Relaxed structures from a DFT study of the aqueous cleavage of the B-O bond of B(OH)2-OSi(OH)3 (a cluster model of borosilicate glass) by water (helped by acetic acid); 3 further explicit waters

They can include metastable forms and fragments. Learned potentials proposed many of the starting structures.

The reactants' complex (1 B, 2 C, 17 H, 12 O and 1 Si atoms, singlet), relaxed in B3LYP-D4 in a continuum of water:
33
pbc="F F F"
O -1.275 2.146 -2.439
Si -1.088 1.658 -0.908
O 0.434 2.009 -0.401
O -2.223 2.434 -0.027
O -1.282 0.041 -0.819
B -1.357 -1.128 -0.12
O -1.051 -2.27 -0.835
O -1.715 -1.233 1.19
O 0.859 -1.579 -2.738
C 1.068 -0.98 3.496
C 1.292 -0.273 2.194
O 1.901 -0.996 1.286
O 0.932 0.895 1.998
O 2.321 0.035 -1.044
O 0.009 0.606 -4.209
O -1.804 1.231 2.414
H -0.798 1.615 -3.137
H 0.687 1.657 0.491
H -2.233 2.174 0.922
H -1.08 -3.083 -0.309
H -1.853 -0.374 1.654
H 1.255 -2.335 -3.198
H 0.181 -1.953 -2.13
H 0.528 -0.336 4.199
H 2.041 -1.271 3.922
H 0.5 -1.905 3.314
H 2.044 -0.522 0.386
H 1.875 -0.576 -1.68
H 1.76 0.838 -1.045
H 0.318 -0.197 -3.724
H 0.818 1.023 -4.544
H -2.226 1.377 3.274
H -0.837 1.274 2.567

The products' complex (1 B, 2 C, 17 H, 12 O and 1 Si atoms, singlet), relaxed in B3LYP-D4 in a continuum of water:
33
pbc="F F F"
O -1.794 -1.245 0.941
Si -1.192 -0.677 2.355
O -1.561 -1.763 3.518
O -1.911 0.746 2.684
O 0.443 -0.537 2.284
B -1.383 0.428 -2.21
O -1.483 1.452 -3.127
O -0.584 -0.643 -2.489
O -1.255 2.559 0.771
C 1.919 2.303 -1.535
C 1.846 1.204 -0.52
O 1.285 1.343 0.572
O 2.401 0.075 -0.899
O -0.267 -2.694 -0.684
O 2.016 -2.032 0.65
O -2.126 0.592 -1.067
H -1.264 -1.901 0.413
H -1.256 -1.605 4.424
H -1.722 1.489 2.049
H -0.947 1.297 -3.919
H -0.526 -1.356 -1.813
H -0.299 2.359 0.704
H -1.641 2.049 0.028
H 1.083 2.161 -2.24
H 1.806 3.279 -1.049
H 2.856 2.251 -2.105
H 0.802 0.173 1.687
H -0.431 -3.617 -0.93
H 0.631 -2.659 -0.278
H 2.775 -2.54 0.975
H 1.534 -1.692 1.44
H -2.032 -0.119 -0.391
H 2.278 -0.679 -0.239

An intermediate (1 B, 2 C, 17 H, 12 O and 1 Si atoms, singlet), relaxed in B3LYP-D4 in a continuum of water:
33
pbc="F F F"
O -2.282 1.804 1.088
Si -1.838 0.225 1.161
O -3.001 -0.639 0.412
O -1.748 -0.178 2.736
O -0.383 0.075 0.427
B 0.645 -0.961 0.453
O 0.087 -2.239 0.834
O 1.761 -0.502 1.25
O 0.75 0.057 3.723
C 1.952 3.669 -1.916
C 1.492 2.325 -1.439
O 0.539 2.381 -0.531
O 1.963 1.264 -1.855
O -2.062 -2.996 -0.551
O -0.643 -1.992 -2.652
O 1.173 -1.097 -1.015
H -2.492 2.184 0.222
H -2.778 -1.541 0.072
H -0.863 -0.067 3.176
H 0.766 -2.886 1.07
H 2.493 -1.136 1.264
H 1.222 -0.114 2.868
H 0.98 0.967 3.964
H 2.338 4.243 -1.06
H 2.731 3.561 -2.679
H 1.094 4.224 -2.324
H 0.236 1.476 -0.212
H -2.435 -3.873 -0.375
H -1.243 -2.91 0.006
H -1.281 -2.419 -2.03
H -1.133 -1.262 -3.061
H 0.466 -1.433 -1.666
H 1.494 -0.207 -1.361

An intermediate (1 B, 2 C, 17 H, 12 O and 1 Si atoms, singlet), relaxed in B3LYP-D4 in a continuum of water:
33
pbc="F F F"
O -2.415 1.702 1.197
Si -1.875 0.159 1.195
O -2.982 -0.642 0.327
O -1.692 -0.487 2.669
O -0.375 0.148 0.454
B 0.863 -1.065 0.376
O 0.217 -2.272 0.771
O 1.863 -0.629 1.292
O 0.731 -0.328 3.765
C 1.878 3.567 -2.191
C 1.393 2.281 -1.592
O 0.391 2.22 -0.869
O 2.119 1.233 -1.898
O -1.998 -2.968 -0.594
O -0.699 -1.799 -2.728
O 1.252 -1.012 -0.992
H -2.014 2.337 1.809
H -2.747 -1.544 -0.012
H -0.812 -0.398 3.135
H 0.171 -2.38 1.732
H 2.351 0.143 0.971
H 1.252 -0.383 2.926
H 0.935 0.543 4.138
H 1.235 4.402 -1.89
H 2.914 3.75 -1.865
H 1.891 3.474 -3.288
H -0.092 0.959 -0.092
H -2.369 -3.85 -0.441
H -1.17 -2.903 -0.053
H -1.289 -2.273 -2.099
H -1.217 -1.038 -3.032
H 0.54 -1.301 -1.618
H 1.752 0.356 -1.506

A reactant or product on its own (2 C, 12 H and 6 O atoms, singlet), relaxed in B3LYP-D4 in a continuum of water:
20
pbc="F F F"
C -0.562 3.421 -0.445
C -0.501 2.001 0.041
O -1.354 1.158 -0.242
O 0.546 1.745 0.797
O 2.395 -2.021 -0.113
O -1.528 -1.463 0.497
O 0.838 -0.661 1.709
O 0.05 -2.952 -1.201
H -0.607 4.099 0.422
H 0.359 3.659 -0.999
H -1.439 3.573 -1.086
H 0.602 0.775 1.124
H 2.835 -1.422 -0.735
H 1.608 -2.368 -0.603
H -2.433 -1.686 0.763
H -1.541 -0.512 0.227
H -0.018 -1.099 1.513
H 1.477 -1.115 1.103
H -0.13 -2.691 -2.117
H -0.596 -2.44 -0.655
